Relaxed point defects in MgCdGe2P4 (I-4)

Each is one defect in a periodic cell, named by the atoms that it adds and removes. Nearby atoms may have rearranged, and its site needn't be the most stable one. Unless it was free, the lattice is the bulk crystal's, which may come from another functional.

N in place of one P atom (Cd6Ge12Mg6NP23, charge +2), loosely relaxed in r2SCAN:
48
Lattice="2.8798 -8.6394 -5.3624 2.8798 8.6394 -5.3624 8.6394 -2.8798 5.3624" pbc="T T T"
Cd 5.507 -2.5 -7.651
P 4.207 1.387 -6.797
P 4.372 -4.515 -6.678
P 7.211 -0.988 -6.519
Mg 8.621 -2.845 -5.477
Ge 5.832 -5.75 -5.347
Mg 2.953 -2.826 -5.322
Ge 5.675 0.382 -5.321
Mg 8.291 2.765 -5.182
P 5.104 3.476 -4.498
N 6.303 2.128 -4.414
P 4.533 -7.205 -4.082
P 7.118 -4.277 -4.086
P 12.763 -4.268 -4.067
P 10.268 -1.483 -4.14
P 4.598 -1.292 -4.042
Cd 2.914 -5.711 -2.776
Ge 5.868 -2.824 -2.77
Ge 5.761 -8.591 -2.679
Ge 11.482 -2.883 -2.726
Ge 11.515 2.858 -2.683
Cd 8.609 -5.746 -2.592
Cd 2.836 -0.093 -2.609
Ge 5.814 2.769 -2.476
Cd 8.922 -0.236 -2.449
P 4.466 -4.129 -1.447
P 10.104 -9.856 -1.289
P 10.125 -4.135 -1.296
P 7.183 -1.611 -1.281
P 10.095 1.627 -1.282
P 7.258 4.111 -1.334
P 7.085 -7.311 -1.226
P 1.409 -1.738 -1.234
P 4.353 1.489 -1.241
Ge 3 -3.008 -0.085
Ge 8.634 -8.579 -0.016
Ge 8.606 -2.946 0.024
Mg 0.026 0.01 -0.012
Mg 5.739 -0.102 0.146
Mg 11.394 -0.076 0.055
Ge 8.609 2.834 0.064
P 9.906 -7.138 1.296
P 7.31 -4.435 1.302
P 4.067 -1.536 1.418
P 9.851 -1.51 1.406
P 7.35 1.409 1.392
Cd 5.858 -2.864 2.679
Ge 8.648 0.004 2.708

N in place of one P atom (Cd6Ge12Mg6NP23, charge -2), loosely relaxed in r2SCAN:
48
Lattice="2.8798 -8.6394 -5.3624 2.8798 8.6394 -5.3624 8.6394 -2.8798 5.3624" pbc="T T T"
Mg 5.758 -0.005 -10.654
Cd 5.879 -3.045 -8.003
Ge 8.641 -0.019 -8.003
Cd 5.639 2.968 -7.868
P 4.224 -4.452 -6.603
P 7.28 -1.325 -6.648
P 4.302 1.236 -6.547
Mg 8.686 -3.026 -5.389
Mg 2.908 -2.736 -5.299
Ge 6.022 0.118 -5.314
Mg 8.433 2.651 -5.317
Ge 5.715 5.752 -5.331
Ge 5.58 -5.825 -5.232
N 7.131 1.346 -4.423
P 12.825 -4.37 -3.974
P 6.924 -4.291 -4.022
P 10.274 -1.476 -4.04
P 4.594 -1.297 -3.999
P 4.646 4.16 -4.032
P 4.342 -7.218 -3.808
Cd 8.496 0.143 -2.957
Ge 6.023 2.399 -2.894
Cd 8.613 -5.727 -2.711
Ge 5.753 -2.83 -2.654
Ge 11.568 -2.887 -2.642
Cd 2.946 0.119 -2.55
P 7.168 -1.493 -1.369
P 10.053 1.608 -1.397
P 7.206 4.078 -1.434
P 10.116 -9.898 -1.306
P 7.206 -7.376 -1.309
P 4.354 -4.098 -1.251
P 10.06 -4.095 -1.313
P 1.406 -1.591 -1.327
P 4.259 1.846 -1.23
Mg 5.643 0.118 -0.083
Ge 8.657 -8.64 0.008
Ge 8.585 -2.802 -0.023
Mg 11.497 0.041 0.03
Ge 8.638 2.92 -0.039
P 7.3 -4.348 1.231
P 9.904 -7.13 1.329
P 4.126 -1.385 1.304
P 7.357 1.444 1.283
P 9.871 -1.404 1.367
Ge 8.599 -5.707 2.653
Cd 5.751 -2.862 2.68
Ge 8.61 0.054 2.697

N in place of one P atom (Cd6Ge12Mg6NP23, charge +1, atomic moments summing to 0.5 μB), loosely relaxed in r2SCAN:
48
Lattice="2.8798 -8.6394 -5.3624 2.8798 8.6394 -5.3624 8.6394 -2.8798 5.3624" pbc="T T T"
Cd 5.573 -2.627 -7.766
P 4.236 1.331 -6.772
P 4.346 -4.527 -6.679
P 7.217 -1.106 -6.614
Mg 8.604 -2.846 -5.438
Ge 5.808 -5.762 -5.347
Mg 2.941 -2.831 -5.338
Ge 5.767 0.335 -5.328
Mg 8.27 2.77 -5.194
P 5.126 3.511 -4.46
N 6.323 2.132 -4.407
P 4.521 -7.213 -4.059
P 7.078 -4.283 -4.074
P 10.245 -1.468 -4.115
P 4.586 -1.326 -4.086
P 12.764 -4.267 -4.047
Ge 5.82 -2.822 -2.768
Ge 5.768 -8.627 -2.688
Cd 2.897 -5.716 -2.74
Ge 11.475 -2.88 -2.705
Cd 2.883 -0.058 -2.651
Cd 8.577 -5.756 -2.597
Ge 5.898 2.766 -2.464
Cd 8.909 -0.192 -2.428
P 4.431 -4.103 -1.417
P 10.086 -9.859 -1.281
P 10.095 -4.145 -1.299
P 1.426 -1.681 -1.271
P 7.175 -1.612 -1.298
P 4.364 1.534 -1.253
P 10.128 1.64 -1.256
P 7.26 4.159 -1.262
P 7.066 -7.326 -1.223
Ge 8.616 -8.58 0
Ge 2.954 -2.979 -0.043
Ge 8.589 -2.944 0.02
Mg 0.019 0.011 -0.005
Mg 5.753 -0.063 0.105
Mg 11.453 -0.075 0.063
Ge 8.626 2.857 0.074
P 9.9 -7.138 1.305
P 7.29 -4.43 1.306
P 4.113 -1.497 1.379
P 9.845 -1.494 1.382
P 7.353 1.421 1.391
Ge 8.641 -5.756 2.68
Cd 5.827 -2.869 2.695
Ge 8.631 -0.007 2.706

N in place of one P atom (Cd12Ge24Mg12NP47), relaxed in r2SCAN:
96
Lattice="8.6394 8.6394 5.3624 8.6394 -8.6394 -5.3624 -5.7596 5.7596 -10.7248" pbc="T T T"
P 4.498 -1.48 -14.764
Cd 2.888 0.018 -13.416
P -1.44 1.638 -12.048
P 4.362 1.556 -11.978
P 4.338 -4.036 -11.945
Ge 8.601 2.848 -10.721
Ge -2.893 2.896 -10.714
Ge 2.885 2.854 -10.738
Mg -0.005 5.747 -10.718
Mg 11.5 5.739 -10.719
Mg 5.775 5.754 -10.711
Ge 3 -2.667 -10.556
Mg 5.462 -0.241 -10.469
P 7.343 -4.318 -9.405
N 3.981 -1.401 -9.434
P 1.681 1.34 -9.436
P 7.317 1.348 -9.449
P -1.618 4.33 -9.377
P 4.127 4.333 -9.405
P 9.883 4.304 -9.381
P 1.593 7.185 -9.385
P 7.42 7.195 -9.399
Cd 5.588 -2.77 -8.191
Ge 2.99 -0.208 -8.245
Ge 8.628 0.008 -8.07
Cd 0.036 2.824 -8.064
Cd 5.779 2.867 -8.061
Ge -2.868 5.772 -8.008
Ge 2.869 5.761 -8.048
Ge 8.688 5.773 -8.011
Cd -0.047 8.631 -7.998
Cd 5.761 8.627 -8.048
Cd 11.522 2.93 -7.946
P 1.506 -1.32 -6.77
P 7.171 -1.283 -6.775
P 4.306 1.137 -6.816
P 7.221 -7.026 -6.7
P 10.042 1.236 -6.663
P 1.436 4.507 -6.701
P 7.229 4.504 -6.695
P 4.291 7.018 -6.687
P 1.448 10.262 -6.686
P -1.533 7.063 -6.595
P 10.101 7.065 -6.628
Mg 2.89 2.814 -5.484
Ge 5.775 -5.736 -5.394
Mg 8.618 -2.879 -5.42
Ge 0.052 -0.019 -5.425
Ge 5.77 -0.014 -5.407
Ge 11.505 -0.037 -5.356
Mg 8.685 2.93 -5.352
Ge 5.745 5.741 -5.382
Ge -0.023 5.762 -5.365
Mg 2.881 8.655 -5.351
Mg 8.606 8.651 -5.369
P 7.024 -4.288 -4.055
P 4.505 -1.455 -4.06
P 12.761 1.446 -4.053
P 1.259 1.472 -4.092
P 7.03 1.455 -4.079
P 4.483 4.248 -4.099
P 6.987 7.205 -4.054
P 10.241 -1.504 -4.033
P 10.339 4.387 -4.039
P 1.257 7.21 -4.049
P 4.484 10.098 -3.998
Ge 5.755 -2.877 -2.689
Ge 11.513 -2.933 -2.657
Cd 2.864 0.005 -2.709
Cd 8.63 -0.014 -2.689
Cd 14.412 -0.017 -2.717
Ge 5.743 2.848 -2.709
Ge -0.012 2.882 -2.704
Ge 11.509 2.882 -2.684
Cd 2.881 5.726 -2.713
Cd 8.605 5.73 -2.694
Ge 5.746 8.63 -2.682
P 12.934 4.161 -1.363
P 7.177 -1.635 -1.317
P 12.941 -1.631 -1.342
P 4.333 1.595 -1.331
P 10.091 1.612 -1.32
P 1.418 4.12 -1.337
P 7.156 4.11 -1.347
P 4.328 7.355 -1.331
P 7.191 9.873 -1.339
Ge 2.871 2.856 -0.01
Ge 8.614 2.868 -0.003
Mg 5.758 5.743 -0.007
Mg 11.51 5.737 0.009
Mg 5.76 11.508 -0.017
P 4.129 4.319 1.311
P 9.883 4.317 1.322
P 7.416 7.171 1.274
Ge 8.636 5.754 2.677
P 10.056 7.024 4.028

N in place of one P atom (Cd12Ge24Mg12NP47, charge -1, atomic moments summing to 0.5 μB), relaxed in r2SCAN:
96
Lattice="8.6394 8.6394 5.3624 8.6394 -8.6394 -5.3624 -5.7596 5.7596 -10.7248" pbc="T T T"
P 4.496 -1.484 -14.765
Cd 2.867 -0.018 -13.391
P 4.342 -4.107 -12.013
P 4.356 1.545 -11.982
P -1.42 1.614 -12.047
Mg 0.015 -0.012 -10.733
Ge 2.876 2.839 -10.729
Ge 8.597 2.841 -10.717
Ge -2.878 2.881 -10.73
Mg 5.766 5.74 -10.722
Mg 11.497 5.737 -10.718
Ge 3.073 -2.674 -10.554
Mg 5.474 -0.24 -10.466
P 7.329 -4.306 -9.396
N 4.034 -1.37 -9.39
P 7.31 1.342 -9.444
P 1.681 1.351 -9.4
P -1.603 4.325 -9.404
P 4.132 4.316 -9.406
P 9.871 4.307 -9.389
P 1.597 7.175 -9.386
P 7.393 7.191 -9.432
Cd 5.574 -2.724 -8.2
Ge 3.058 -0.165 -8.209
Ge 8.618 0.004 -8.059
Cd 0.036 2.834 -8.066
Cd 5.769 8.622 -8.052
Cd 5.777 2.858 -8.035
Cd 11.525 2.902 -8.003
Ge -2.873 5.736 -8.026
Ge 2.876 5.748 -8.049
Ge 8.672 5.787 -8.019
Cd -0.053 8.618 -8.004
P 1.533 -1.281 -6.762
P 7.217 -7.022 -6.699
P 7.172 -1.277 -6.744
P 4.307 1.207 -6.721
P 10.042 1.242 -6.678
P 1.436 4.509 -6.69
P 7.232 4.496 -6.694
P 4.3 7.005 -6.689
P 1.445 10.249 -6.685
P -1.545 7.047 -6.611
P 10.111 7.004 -6.621
Ge 5.757 -5.735 -5.404
Mg 8.609 -2.886 -5.405
Ge 0.05 -0.026 -5.425
Ge 5.773 0.01 -5.38
Ge 11.505 -0.027 -5.357
Mg 2.884 2.852 -5.42
Ge 5.766 5.743 -5.373
Ge -0.036 5.763 -5.365
Mg 2.88 8.635 -5.364
Mg 8.691 2.925 -5.347
P 4.508 -1.456 -4.054
P 1.246 1.469 -4.079
P 7.046 1.463 -4.057
P 4.498 4.277 -4.065
P 10.345 4.362 -4.065
P 7.018 -4.307 -4.048
P 10.24 -1.503 -4.036
P 12.764 1.45 -4.05
P 1.247 7.213 -4.049
P 7.018 7.202 -4.046
P 4.501 10.064 -4.038
Ge 5.758 -2.882 -2.688
Ge 11.502 -2.941 -2.659
Cd 2.865 0.004 -2.708
Cd 8.643 -0.01 -2.681
Cd 14.404 -0.016 -2.712
Ge -0.024 2.89 -2.705
Ge 5.764 2.864 -2.697
Ge 11.503 2.891 -2.69
Cd 2.876 5.744 -2.703
Cd 8.664 5.733 -2.694
Ge 5.76 8.628 -2.689
P 12.941 4.173 -1.376
P 7.188 -1.641 -1.324
P 12.936 -1.647 -1.345
P 4.337 1.607 -1.337
P 10.1 1.615 -1.312
P 1.415 4.125 -1.337
P 7.18 4.126 -1.336
P 4.335 7.364 -1.328
P 7.193 9.877 -1.337
Mg 5.763 -0.014 -0.012
Ge 2.865 2.853 -0.01
Ge 8.623 2.864 0.005
Mg 5.759 5.744 -0.004
Mg 11.514 5.747 -0.004
Mg 5.759 11.511 -0.027
P 4.128 4.317 1.306
P 9.891 4.319 1.324
P 7.408 7.17 1.287
Ge 8.631 5.747 2.678
P 10.055 7.015 4.029
